Relaxed structures: Fm-3m Ir(111) on Fm-3m CaO(100)

9 cells of Ir(111) on 5 of CaO(100), with [1-21] along [001]; the film is strained by +2.1% and −1.7% in the plane and +0.0% along its normal. The learned potential PET-MAD placed the film on the substrate, for up to three pairs of terminations. DFT then relaxed up to 6 Å on each side of the interface, with the rest of the substrate held and the rest of the film rigid, and the same atoms of each slab alone.

The strained slab of Fm-3m Ir(111) alone (Ir54), relaxed in r2SCAN+rVV10:
54
Lattice="3.3892 3.3892 0 -10.1675 6.7783 0 0 0 24" pbc="T T F"
Ir -0.377 0.358 6.527
Ir -2.26 2.241 6.527
Ir 0.376 2.994 6.527
Ir -4.143 4.124 6.527
Ir -1.507 4.877 6.527
Ir -6.026 6.007 6.527
Ir -3.39 6.76 6.527
Ir -7.909 7.889 6.527
Ir -5.273 8.643 6.527
Ir 0.73 1.472 8.694
Ir -3.789 2.602 8.694
Ir -1.153 3.355 8.694
Ir 1.483 4.108 8.694
Ir -5.672 4.484 8.694
Ir -3.036 5.237 8.694
Ir -7.555 6.367 8.694
Ir -4.919 7.12 8.694
Ir -6.802 9.003 8.694
Ir -0.79 1.845 10.891
Ir 1.846 2.598 10.891
Ir -2.673 3.728 10.891
Ir -0.037 4.481 10.891
Ir -7.192 4.857 10.891
Ir -4.556 5.611 10.891
Ir -1.919 6.364 10.891
Ir -9.074 6.74 10.891
Ir -6.438 7.494 10.891
Ir -0.413 0.325 13.117
Ir -2.296 2.208 13.117
Ir 0.341 2.961 13.117
Ir -4.178 4.091 13.117
Ir -1.542 4.844 13.117
Ir -6.061 5.974 13.117
Ir -3.425 6.727 13.117
Ir -7.944 7.857 13.117
Ir -5.308 8.61 13.117
Ir 0.706 1.441 15.314
Ir -3.813 2.571 15.314
Ir -1.177 3.324 15.314
Ir 1.459 4.077 15.314
Ir -5.696 4.454 15.314
Ir -3.06 5.207 15.314
Ir -7.579 6.337 15.314
Ir -4.943 7.09 15.314
Ir -6.826 8.973 15.314
Ir -0.813 1.803 17.472
Ir 1.823 2.556 17.472
Ir -2.696 3.686 17.472
Ir -0.06 4.439 17.472
Ir -7.215 4.815 17.472
Ir -4.579 5.568 17.472
Ir -1.943 6.322 17.472
Ir -9.098 6.698 17.472
Ir -6.462 7.451 17.472
